Relaxed structures from a DFT study of CH3CH2CH2CH3 adsorbed on Si-terminated C54-TiSi2(111)

They can include metastable forms and reference structures, such as a clean host or a free molecule. Learned potentials proposed many of the starting structures, and made any amorphous part.

A slab (C4H10Si48Ti24), relaxed in rev-vdW-DF2 with the first 30 atoms held:
86
Lattice="11.8869 0 0 -3.2621 11.4608 0 0 0 25" pbc="T T F"
Si 0.07 2.651 6
Si 6.014 2.651 6
Si 2.945 6.471 6
Si 8.889 6.471 6
Si -0.123 10.292 6
Si 5.82 10.292 6
Si 3.042 1.896 6.934
Si 8.986 1.896 6.934
Si -0.026 5.716 6.934
Si 5.917 5.716 6.934
Si 2.849 9.536 6.934
Si 8.792 9.536 6.934
Ti 5.072 0.384 7.256
Ti 11.016 0.384 7.256
Ti 2.004 4.204 7.256
Ti 7.947 4.204 7.256
Ti -1.065 8.024 7.256
Ti 4.879 8.024 7.256
Ti -0.968 3.448 8.19
Ti 4.975 3.448 8.19
Ti 1.907 7.269 8.19
Ti 7.85 7.269 8.19
Ti -1.162 11.089 8.19
Ti 4.782 11.089 8.19
Si 1.062 1.936 8.512
Si 7.005 1.936 8.512
Si 3.937 5.757 8.512
Si 9.88 5.757 8.512
Si 0.868 9.577 8.512
Si 6.812 9.577 8.512
Si 3.997 1.211 9.457
Si 9.941 1.21 9.458
Si 0.928 5.033 9.459
Si 6.872 5.031 9.458
Si -2.14 8.851 9.459
Si 3.803 8.851 9.458
Si 2.92 3.453 9.733
Si 8.863 3.453 9.736
Si -0.148 7.274 9.737
Si 5.795 7.273 9.736
Si 2.726 11.093 9.735
Si 8.67 11.092 9.736
Si -0.05 2.703 10.533
Si 5.895 2.704 10.538
Si 2.825 6.524 10.537
Si 8.769 6.522 10.539
Si -0.244 10.342 10.539
Si 5.7 10.342 10.539
Ti 1.991 1.185 11.128
Ti 7.935 1.183 11.126
Ti -1.077 5.004 11.13
Ti 4.867 5.006 11.128
Ti 1.798 8.825 11.129
Ti 7.742 8.825 11.128
Ti 4.926 0.449 11.899
Ti 10.867 0.45 11.899
Ti 1.858 4.27 11.9
Ti 7.797 4.271 11.899
Ti -1.213 8.091 11.901
Ti 4.732 8.092 11.899
Si 3.814 2.751 12.243
Si 9.743 2.751 12.265
Si 0.737 6.572 12.267
Si 6.68 6.573 12.266
Si -2.331 10.394 12.265
Si 3.614 10.392 12.263
Si 0.189 2.612 12.889
Si 6.148 2.602 12.898
Si 3.074 6.431 12.895
Si 9.015 6.429 12.898
Si 5.949 10.249 12.899
Si 0.004 10.252 12.899
H 1.706 1.104 15.115
H 2.366 3.611 15.08
H 4.112 1.823 15.337
H 4.781 4.331 15.264
C 2.921 3.486 16.031
H 3.703 5.529 16.013
C 2.242 1.029 16.076
C 3.387 2.035 16.145
C 4.066 4.493 16.088
H -0.659 11.454 16.171
H 2.193 3.699 16.834
H 1.508 1.204 16.879
H 4.626 4.404 17.033
H 3.943 1.906 17.091

A slab (C4H10Si48Ti24), relaxed in rev-vdW-DF2 with the first 30 atoms held:
86
Lattice="11.8869 0 0 -3.2621 11.4608 0 0 0 25" pbc="T T F"
Si 0.07 2.651 6
Si 6.014 2.651 6
Si 2.945 6.471 6
Si 8.889 6.471 6
Si -0.123 10.292 6
Si 5.82 10.292 6
Si 3.042 1.896 6.934
Si 8.986 1.896 6.934
Si -0.026 5.716 6.934
Si 5.917 5.716 6.934
Si 2.849 9.536 6.934
Si 8.792 9.536 6.934
Ti 5.072 0.384 7.256
Ti 11.016 0.384 7.256
Ti 2.004 4.204 7.256
Ti 7.947 4.204 7.256
Ti -1.065 8.024 7.256
Ti 4.879 8.024 7.256
Ti -0.968 3.448 8.19
Ti 4.975 3.448 8.19
Ti 1.907 7.269 8.19
Ti 7.85 7.269 8.19
Ti -1.162 11.089 8.19
Ti 4.782 11.089 8.19
Si 1.062 1.936 8.512
Si 7.005 1.936 8.512
Si 3.937 5.757 8.512
Si 9.88 5.757 8.512
Si 0.868 9.577 8.512
Si 6.812 9.577 8.512
Si 3.997 1.211 9.457
Si 9.941 1.211 9.458
Si 0.928 5.033 9.458
Si 6.872 5.032 9.458
Si -2.14 8.851 9.459
Si 3.804 8.851 9.458
Si 2.919 3.453 9.733
Si 8.863 3.453 9.736
Si -0.148 7.274 9.737
Si 5.796 7.273 9.736
Si 2.726 11.093 9.735
Si 8.67 11.092 9.736
Si -0.05 2.703 10.533
Si 5.895 2.704 10.538
Si 2.825 6.523 10.536
Si 8.769 6.522 10.539
Si -0.244 10.342 10.539
Si 5.701 10.342 10.539
Ti 1.991 1.185 11.128
Ti 7.936 1.183 11.126
Ti -1.077 5.004 11.13
Ti 4.867 5.006 11.128
Ti 1.798 8.825 11.129
Ti 7.742 8.825 11.128
Ti 4.926 0.449 11.899
Ti 10.867 0.45 11.899
Ti 1.858 4.271 11.9
Ti 7.797 4.271 11.9
Ti -1.213 8.091 11.901
Ti 4.732 8.093 11.899
Si 3.814 2.751 12.242
Si 9.743 2.751 12.265
Si 0.736 6.572 12.267
Si 6.68 6.573 12.266
Si -2.331 10.394 12.265
Si 3.614 10.392 12.263
Si 0.189 2.612 12.889
Si 6.148 2.602 12.898
Si 3.073 6.433 12.893
Si 9.015 6.429 12.898
Si 5.949 10.249 12.899
Si 0.004 10.252 12.899
H 2.415 3.667 15.045
H 1.8 1.153 15.089
H 4.813 4.425 15.27
H 4.186 1.912 15.377
C 2.95 3.566 16.011
H 3.704 5.62 15.979
C 2.304 1.1 16.069
C 4.08 4.589 16.077
H 2.676 0.072 16.193
C 3.433 2.124 16.159
H 1.541 1.278 16.843
H 2.199 3.782 16.792
H 4.621 4.522 17.034
H 3.96 2.017 17.124

A slab (C4H10Si48Ti24), relaxed in rev-vdW-DF2 with the first 30 atoms held:
86
Lattice="11.8869 0 0 -3.2621 11.4608 0 0 0 25" pbc="T T F"
Si 0.07 2.651 6
Si 6.014 2.651 6
Si 2.945 6.471 6
Si 8.889 6.471 6
Si -0.123 10.292 6
Si 5.82 10.292 6
Si 3.042 1.896 6.934
Si 8.986 1.896 6.934
Si -0.026 5.716 6.934
Si 5.917 5.716 6.934
Si 2.849 9.536 6.934
Si 8.792 9.536 6.934
Ti 5.072 0.384 7.256
Ti 11.016 0.384 7.256
Ti 2.004 4.204 7.256
Ti 7.947 4.204 7.256
Ti -1.065 8.024 7.256
Ti 4.879 8.024 7.256
Ti -0.968 3.448 8.19
Ti 4.975 3.448 8.19
Ti 1.907 7.269 8.19
Ti 7.85 7.269 8.19
Ti -1.162 11.089 8.19
Ti 4.782 11.089 8.19
Si 1.062 1.936 8.512
Si 7.005 1.936 8.512
Si 3.937 5.757 8.512
Si 9.88 5.757 8.512
Si 0.868 9.577 8.512
Si 6.812 9.577 8.512
Si 3.996 1.212 9.458
Si 9.941 1.211 9.458
Si 0.929 5.031 9.459
Si 6.873 5.031 9.459
Si -2.139 8.851 9.459
Si 3.803 8.851 9.458
Si 2.92 3.453 9.737
Si 8.864 3.453 9.736
Si -0.148 7.272 9.736
Si 5.795 7.272 9.735
Si 2.725 11.093 9.732
Si 8.67 11.093 9.736
Si -0.049 2.702 10.539
Si 5.893 2.702 10.537
Si 2.825 6.522 10.54
Si 8.769 6.522 10.539
Si -0.244 10.344 10.535
Si 5.702 10.344 10.537
Ti 1.992 1.184 11.129
Ti 7.936 1.184 11.128
Ti -1.076 5.004 11.128
Ti 4.867 5.004 11.13
Ti 1.798 8.825 11.129
Ti 7.743 8.824 11.127
Ti 4.927 0.45 11.9
Ti 10.868 0.45 11.9
Ti 1.855 4.27 11.901
Ti 7.802 4.272 11.899
Ti -1.212 8.089 11.899
Ti 4.732 8.088 11.899
Si 3.622 10.391 12.241
Si 3.805 2.751 12.266
Si 9.749 2.752 12.266
Si 0.739 6.573 12.265
Si 6.683 6.572 12.264
Si -2.332 10.392 12.265
Si 0.197 2.607 12.899
Si 6.14 2.616 12.896
Si 3.074 6.429 12.9
Si 9.018 6.428 12.899
Si 0.004 10.246 12.893
Si 5.953 10.243 12.895
H 2.612 11.379 15
H 8.067 1.232 15.094
H 2.609 8.886 15.342
H 4.774 10.224 15.626
H 1.071 9.594 15.887
C 2.781 10.953 16.009
C 8.19 0.865 16.127
C 2.154 9.564 16.084
H 9.268 0.839 16.341
C 4.282 10.953 16.298
H 5.536 0.177 16.713
H 7.73 1.607 16.798
H 2.3 9.115 17.079
H 4.455 10.579 17.323

A slab (C4H10Si48Ti24), relaxed in rev-vdW-DF2 with the first 30 atoms held:
86
Lattice="11.8869 0 0 -3.2621 11.4608 0 0 0 25" pbc="T T F"
Si 0.07 2.651 6
Si 6.014 2.651 6
Si 2.945 6.471 6
Si 8.889 6.471 6
Si -0.123 10.292 6
Si 5.82 10.292 6
Si 3.042 1.896 6.934
Si 8.986 1.896 6.934
Si -0.026 5.716 6.934
Si 5.917 5.716 6.934
Si 2.849 9.536 6.934
Si 8.792 9.536 6.934
Ti 5.072 0.384 7.256
Ti 11.016 0.384 7.256
Ti 2.004 4.204 7.256
Ti 7.947 4.204 7.256
Ti -1.065 8.024 7.256
Ti 4.879 8.024 7.256
Ti -0.968 3.448 8.19
Ti 4.975 3.448 8.19
Ti 1.907 7.269 8.19
Ti 7.85 7.269 8.19
Ti -1.162 11.089 8.19
Ti 4.782 11.089 8.19
Si 1.062 1.936 8.512
Si 7.005 1.936 8.512
Si 3.937 5.757 8.512
Si 9.88 5.757 8.512
Si 0.868 9.577 8.512
Si 6.812 9.577 8.512
Si 3.996 1.212 9.458
Si 9.941 1.212 9.458
Si 0.927 5.033 9.458
Si 6.873 5.032 9.458
Si -2.14 8.852 9.459
Si 3.804 8.852 9.459
Si 2.918 3.453 9.731
Si 8.864 3.453 9.736
Si -0.148 7.274 9.737
Si 5.796 7.273 9.735
Si 2.726 11.093 9.735
Si 8.67 11.093 9.735
Si -0.05 2.704 10.534
Si 5.895 2.704 10.537
Si 2.824 6.523 10.535
Si 8.769 6.523 10.539
Si -0.244 10.343 10.54
Si 5.701 10.344 10.539
Ti 1.991 1.186 11.129
Ti 7.936 1.185 11.127
Ti -1.076 5.005 11.129
Ti 4.866 5.006 11.128
Ti 1.799 8.825 11.13
Ti 7.742 8.825 11.128
Ti 4.925 0.449 11.899
Ti 10.867 0.45 11.899
Ti 1.857 4.272 11.899
Ti 7.798 4.271 11.9
Ti -1.214 8.092 11.9
Ti 4.732 8.094 11.897
Si 3.814 2.752 12.242
Si 9.747 2.752 12.266
Si 0.733 6.572 12.267
Si 6.679 6.573 12.267
Si -2.33 10.394 12.265
Si 3.614 10.394 12.264
Si 0.196 2.607 12.891
Si 6.145 2.604 12.897
Si 3.067 6.443 12.892
Si 9.015 6.428 12.899
Si 5.949 10.249 12.899
Si 0.006 10.25 12.901
H 2.757 3.849 14.977
H 4.958 5.162 15.052
H 2.756 1.361 15.345
H 4.923 2.707 15.624
H 1.219 2.072 15.888
C 2.926 3.436 15.991
C 2.303 2.046 16.082
C 5.069 4.815 16.093
C 4.426 3.444 16.283
H 6.145 4.797 16.321
H 2.415 4.128 16.685
H 4.599 5.569 16.745
H 2.452 1.607 17.081
H 4.597 3.086 17.314

A slab (C4H10Si48Ti24), relaxed in rev-vdW-DF2 with the first 30 atoms held:
86
Lattice="11.8869 0 0 -3.2621 11.4608 0 0 0 25" pbc="T T F"
Si 0.07 2.651 6
Si 6.014 2.651 6
Si 2.945 6.471 6
Si 8.889 6.471 6
Si -0.123 10.292 6
Si 5.82 10.292 6
Si 3.042 1.896 6.934
Si 8.986 1.896 6.934
Si -0.026 5.716 6.934
Si 5.917 5.716 6.934
Si 2.849 9.536 6.934
Si 8.792 9.536 6.934
Ti 5.072 0.384 7.256
Ti 11.016 0.384 7.256
Ti 2.004 4.204 7.256
Ti 7.947 4.204 7.256
Ti -1.065 8.024 7.256
Ti 4.879 8.024 7.256
Ti -0.968 3.448 8.19
Ti 4.975 3.448 8.19
Ti 1.907 7.269 8.19
Ti 7.85 7.269 8.19
Ti -1.162 11.089 8.19
Ti 4.782 11.089 8.19
Si 1.062 1.936 8.512
Si 7.005 1.936 8.512
Si 3.937 5.757 8.512
Si 9.88 5.757 8.512
Si 0.868 9.577 8.512
Si 6.812 9.577 8.512
Si 3.996 1.213 9.458
Si 9.941 1.211 9.458
Si 0.929 5.032 9.459
Si 6.872 5.032 9.459
Si -2.139 8.852 9.458
Si 3.803 8.852 9.458
Si 2.92 3.454 9.737
Si 8.864 3.453 9.735
Si -0.148 7.273 9.736
Si 5.795 7.273 9.736
Si 2.725 11.094 9.732
Si 8.67 11.094 9.736
Si -0.049 2.703 10.539
Si 5.893 2.702 10.534
Si 2.825 6.523 10.54
Si 8.77 6.523 10.539
Si -0.244 10.344 10.534
Si 5.702 10.345 10.538
Ti 1.992 1.185 11.129
Ti 7.935 1.185 11.128
Ti -1.076 5.005 11.128
Ti 4.867 5.005 11.13
Ti 1.797 8.826 11.129
Ti 7.742 8.825 11.128
Ti 4.926 0.452 11.9
Ti 10.867 0.451 11.9
Ti 1.854 4.272 11.901
Ti 7.802 4.274 11.898
Ti -1.213 8.091 11.899
Ti 4.732 8.09 11.899
Si 3.621 10.392 12.241
Si 3.801 2.752 12.268
Si 9.748 2.753 12.266
Si 0.738 6.574 12.265
Si 6.682 6.573 12.264
Si -2.333 10.393 12.265
Si 0.196 2.608 12.899
Si 6.135 2.623 12.892
Si 3.073 6.431 12.901
Si 9.018 6.429 12.899
Si 0.002 10.249 12.891
Si 5.952 10.245 12.898
H 5.808 0.048 14.976
H 8.014 1.36 15.055
H 2.541 9.022 15.363
H 4.708 10.368 15.628
H 1.003 9.74 15.892
C 2.712 11.101 15.993
C 8.12 1.015 16.097
C 2.085 9.713 16.091
H 9.195 0.996 16.329
C 4.212 11.106 16.287
H 5.465 0.337 16.683
H 7.649 1.771 16.746
H 2.229 9.282 17.094
H 4.381 10.748 17.318
